Relaxed crystal structures

Cs2BeSiTe4 (C2), relaxed in r2SCAN:
{"group": "C2", "cell": {"a": 8.055, "b": 13.377, "c": 6.439, "beta": 113.76}, "sites": [["Be", "2a", 0, 0, 0], ["Si", "2b", 0, 0.004, 0.5], ["Cs", "2a", 0, 0.3671, 0], ["Cs", "2b", 0, 0.6374, 0.5], ["Te", "4c", 0.1778, 0.1068, 0.8448], ["Te", "4c", 0.8244, 0.896, 0.6587]]}

Cs2BeSiTe2Se2 (C2), relaxed in r2SCAN:
{"group": "C2", "cell": {"a": 7.961, "b": 13.06, "c": 6.101, "beta": 112.3}, "sites": [["Be", "2a", 0, 0, 0], ["Si", "2b", 0, 0.0008, 0.5], ["Cs", "2a", 0, 0.3557, 0], ["Cs", "2b", 0, 0.6348, 0.5], ["Se", "4c", 0.156, 0.0943, 0.8307], ["Te", "4c", 0.8119, 0.8909, 0.6544]]}

Cs2BeSiH6 (P3m1), relaxed in r2SCAN:
{"group": "P3m1", "cell": {"a": 5.88, "c": 7.079}, "sites": [["Be", "1a", 0, 0, 0], ["Si", "1a", 0, 0, 0.3239], ["Cs", "1c", "2/3", "1/3", 1.0728], ["Cs", "1b", "1/3", "2/3", 0.6499], ["H", "3d", 0.1361, 0.8639, 0.9487], ["H", "3d", 0.8705, 0.1295, 0.4331]]}

K2BeSiH6 (P3m1), relaxed in r2SCAN:
{"group": "P3m1", "cell": {"a": 5.328, "c": 6.746}, "sites": [["Be", "1a", 0, 0, 0], ["Si", "1a", 0, 0, 0.3377], ["K", "1c", "2/3", "1/3", 0.07], ["K", "1b", "1/3", "2/3", 0.6664], ["H", "3d", 0.1487, 0.8513, 0.9477], ["H", "3d", 0.8569, 0.1431, 0.4515]]}

CsBeSiH5 (C2/m), relaxed in r2SCAN:
{"group": "C2/m", "cell": {"a": 13.077, "b": 5.201, "c": 10.12, "beta": 122.84}, "sites": [["Cs", "4i", 0.2464, 0.5, 0.2204], ["Be", "4i", 0.0423, 0, 0.9384], ["Si", "4i", 0.9306, 0, 0.6748], ["H", "4g", 0, 0.2043, 0], ["H", "4i", 0.1698, 0, 0.0148], ["H", "4i", 0.7936, 0, 0.5936], ["H", "8j", 0.9468, 0.2225, 0.5921]]}

KBeSiH5 (C2/m), relaxed in r2SCAN:
{"group": "C2/m", "cell": {"a": 12.949, "b": 4.825, "c": 8.743, "beta": 117.86}, "sites": [["K", "4i", 0.2217, 0.5, 0.1963], ["Be", "4i", 0.041, 0, 0.922], ["Si", "4i", 0.9182, 0, 0.6385], ["H", "4g", 0, 0.2195, 0], ["H", "4i", 0.164, 0, -0.0042], ["H", "4i", 0.7941, 0, 0.6132], ["H", "8j", 0.9104, 0.241, 0.5251]]}

CsBeSiH5 (C2/m), relaxed in r2SCANh:
{"group": "C2/m", "cell": {"a": 13.076, "b": 5.205, "c": 10.118, "beta": 122.92}, "sites": [["Cs", "4i", 0.2467, 0.5, 0.2202], ["Be", "4i", 0.0423, 0, 0.9385], ["Si", "4i", 0.9305, 0, 0.6747], ["H", "4g", 0, 0.2043, 0], ["H", "4i", 0.1698, 0, 0.0151], ["H", "4i", 0.7936, 0, 0.593], ["H", "8j", 0.947, 0.2221, 0.5924]]}

CsBeSiH5 (P21/c), relaxed in r2SCAN:
{"group": "P2_1/c", "cell": {"a": 8.867, "b": 7.103, "c": 9.613, "beta": 106.5}, "sites": [["Cs", "4e", 0.2204, 0.4025, 0.226], ["Be", "4e", 0.9391, 0.1143, 0.9445], ["Si", "4e", 0.676, 0.1019, 0.8623], ["H", "4e", -0.005, 0.0605, 0.0995], ["H", "4e", 0.0161, 0.2762, 0.9147], ["H", "4e", 0.5964, 0.9355, 0.9099], ["H", "4e", 0.5798, 0.2613, 0.8963], ["H", "4e", 0.606, 0.0887, 0.6999]]}

CsBeSiH5 (Pnnm), relaxed in r2SCAN:
{"group": "Pnnm", "cell": {"a": 10.163, "b": 10.888, "c": 5.199}, "sites": [["Cs", "4g", 0.4195, 0.2579, 0], ["Be", "4g", 0.0877, 0.0486, 0], ["Si", "4g", 0.2763, 0.942, 0], ["H", "4e", 0, 0, 0.2044], ["H", "4g", 0.0946, 0.1775, 0], ["H", "4g", 0.2657, 0.8032, 0], ["H", "8h", 0.37, 0.9591, 0.2224]]}
